Relaxed structures: Fm-3m Al(110) on Cmcm Sr3Sn2O7(100)

6 cells of Al(110) on 2 of Sr3Sn2O7(100), with [1-10] along [001]; the film is strained by +1.5% and −2.9% in the plane and +1.2% along its normal. The learned potential PET-MAD placed the film on the substrate, for up to three pairs of terminations. DFT then relaxed up to 6 Å on each side of the interface, with the rest of the substrate held and the rest of the film rigid, and the same atoms of each slab alone.

The interface (Al54O56Sn16Sr24), relaxed in r2SCAN+rVV10:
150
Lattice="5.7091 0 0 0 11.5818 0 0 0 46.08" pbc="T T F"
O 1.438 1.78 7.033
O 4.27 4.007 7.033
O 1.438 7.571 7.033
O 4.27 9.798 7.033
Sr 4.271 1.554 7.254
Sr 1.43 4.234 7.255
Sr 4.271 7.345 7.254
Sr 1.43 10.025 7.255
O 5.701 0.005 8.777
O 2.845 5.782 8.791
O 5.701 5.796 8.777
O 2.845 11.572 8.791
Sn 1.426 1.437 9.032
Sn 4.282 4.35 9.033
Sn 1.426 7.228 9.032
Sn 4.282 10.141 9.033
O 0.005 2.9 9.342
O 2.86 2.887 9.35
O 0.005 8.69 9.342
O 2.86 8.678 9.35
O 1.421 1.052 11.052
Sr 4.281 1.466 11.062
Sr 1.431 4.325 11.061
O 4.282 4.738 11.051
O 1.421 6.843 11.052
Sr 4.281 7.257 11.062
Sr 1.431 10.116 11.061
O 4.282 10.529 11.051
O 0 2.896 12.772
O 2.854 2.896 12.772
O 0 8.686 12.772
O 2.854 8.686 12.772
Sn 1.427 1.442 13.068
Sn 4.282 4.349 13.068
Sn 1.427 7.233 13.068
Sn 4.282 10.14 13.068
O 0 0 13.31
O 2.854 0 13.31
O 0 5.791 13.31
O 2.854 5.791 13.31
Sr 4.282 1.51 14.883
Sr 1.427 4.281 14.883
Sr 4.282 7.301 14.883
Sr 1.427 10.072 14.883
O 1.427 1.758 15.094
O 4.282 4.033 15.094
O 1.427 7.549 15.094
O 4.282 9.824 15.094
O 4.282 1.137 17.266
O 1.427 4.654 17.266
O 4.282 6.928 17.266
O 1.427 10.445 17.266
Sr 1.427 1.386 17.477
Sr 4.282 4.405 17.477
Sr 1.427 7.177 17.477
Sr 4.282 10.196 17.477
O 0 2.896 19.05
O 2.854 2.896 19.05
O 0 8.686 19.05
O 2.854 8.686 19.05
Sn 4.282 1.453 19.292
Sn 1.427 4.338 19.292
Sn 4.282 7.244 19.292
Sn 1.427 10.128 19.292
O 0 0 19.588
O 2.854 0 19.588
O 0 5.791 19.588
O 2.854 5.791 19.588
Sr 1.441 1.431 21.284
O 4.249 1.808 21.333
O 1.38 3.933 21.332
Sr 4.34 4.353 21.29
Sr 1.472 7.211 21.27
O 4.251 7.667 21.317
O 1.405 9.765 21.333
Sr 4.296 10.172 21.301
O 2.965 5.676 22.955
O 0.151 5.955 23.042
O 0.048 0.068 23.182
O 2.89 11.525 23.209
Sn 4.246 7.202 23.314
Sn 1.391 10.072 23.349
Sn 4.271 1.497 23.353
Sn 1.441 4.397 23.362
O 5.66 2.996 23.649
O 2.788 2.867 23.7
O 2.724 8.543 23.678
O 5.527 8.789 23.68
Sr 1.366 1.353 25.042
Sr 4.166 10.278 25.15
O 4.329 6.65 25.317
Sr 1.199 7.308 25.261
Sr 4.283 4.118 25.403
O 1.439 4.776 25.483
O 1.48 10.387 25.467
O 4.37 1.233 25.591
Al 4.052 6.759 27.057
Al 1.61 4.959 27.309
Al 1.377 10.126 27.252
Al 4.359 1.345 27.439
Al 1.529 1.375 28.057
Al 4.622 9.102 28.051
Al 3.043 3.408 28.946
Al 0.019 3.428 28.957
Al 0.152 6.838 28.959
Al 2.978 11.016 29.187
Al 2.796 7.163 29.253
Al 5.701 11.189 29.296
Al 1.366 9.089 30.471
Al 1.488 1.52 30.649
Al 4.297 1.489 30.605
Al 1.502 5.151 30.586
Al 4.322 5.249 30.579
Al 4.303 9.071 30.682
Al 2.866 11.051 32.045
Al 0.034 3.347 32.094
Al 2.894 3.35 32.118
Al 0.043 7.171 32.055
Al 2.864 7.175 32.086
Al 0.039 11.069 32.084
Al 1.45 1.407 33.534
Al 4.304 1.407 33.534
Al 1.45 5.267 33.534
Al 4.304 5.267 33.534
Al 1.45 9.128 33.534
Al 4.304 9.128 33.534
Al 0.025 3.335 34.978
Al 2.879 3.335 34.978
Al 0.025 7.195 34.978
Al 2.879 7.195 34.978
Al 0.025 11.056 34.978
Al 2.879 11.056 34.978
Al 1.452 1.406 36.371
Al 4.307 1.406 36.371
Al 1.452 5.266 36.371
Al 4.307 5.266 36.371
Al 1.452 9.127 36.371
Al 4.307 9.127 36.371
Al 0.026 3.335 37.839
Al 2.88 3.335 37.839
Al 0.026 7.196 37.839
Al 2.88 7.196 37.839
Al 0.026 11.057 37.839
Al 2.88 11.057 37.839
Al 1.454 1.406 39.189
Al 4.308 1.406 39.189
Al 1.454 5.267 39.189
Al 4.308 5.267 39.189
Al 1.454 9.127 39.189
Al 4.308 9.127 39.189

The strained slab of Fm-3m Al(110) alone (Al54), relaxed in r2SCAN+rVV10:
54
Lattice="5.7091 0 0 0 11.5818 0 0 0 25.6" pbc="T T F"
Al 1.464 1.374 7.069
Al 4.319 1.375 7.069
Al 1.464 5.235 7.069
Al 4.319 5.235 7.068
Al 1.464 9.096 7.069
Al 4.319 9.096 7.069
Al 0.037 3.305 8.427
Al 2.892 3.305 8.427
Al 0.037 7.165 8.427
Al 2.892 7.165 8.427
Al 0.037 11.026 8.427
Al 2.892 11.026 8.427
Al 1.464 1.374 9.89
Al 4.319 1.374 9.89
Al 1.464 5.235 9.89
Al 4.319 5.235 9.89
Al 1.464 9.096 9.89
Al 4.319 9.096 9.89
Al 0.037 3.305 11.352
Al 2.892 3.305 11.352
Al 0.037 7.165 11.352
Al 2.892 7.165 11.352
Al 0.037 11.026 11.352
Al 2.892 11.026 11.352
Al 1.464 1.374 12.795
Al 4.319 1.374 12.795
Al 1.464 5.235 12.795
Al 4.319 5.235 12.795
Al 1.464 9.096 12.795
Al 4.319 9.096 12.795
Al 0.039 3.303 14.239
Al 2.894 3.303 14.239
Al 0.039 7.163 14.239
Al 2.894 7.163 14.239
Al 0.039 11.024 14.239
Al 2.894 11.024 14.239
Al 1.467 1.373 15.633
Al 4.321 1.373 15.633
Al 1.467 5.234 15.633
Al 4.321 5.234 15.633
Al 1.467 9.095 15.633
Al 4.321 9.095 15.633
Al 0.04 3.303 17.101
Al 2.895 3.303 17.101
Al 0.04 7.164 17.101
Al 2.895 7.164 17.101
Al 0.04 11.024 17.101
Al 2.895 11.024 17.101
Al 1.468 1.374 18.45
Al 4.323 1.374 18.45
Al 1.468 5.234 18.45
Al 4.323 5.234 18.45
Al 1.468 9.095 18.45
Al 4.323 9.095 18.45
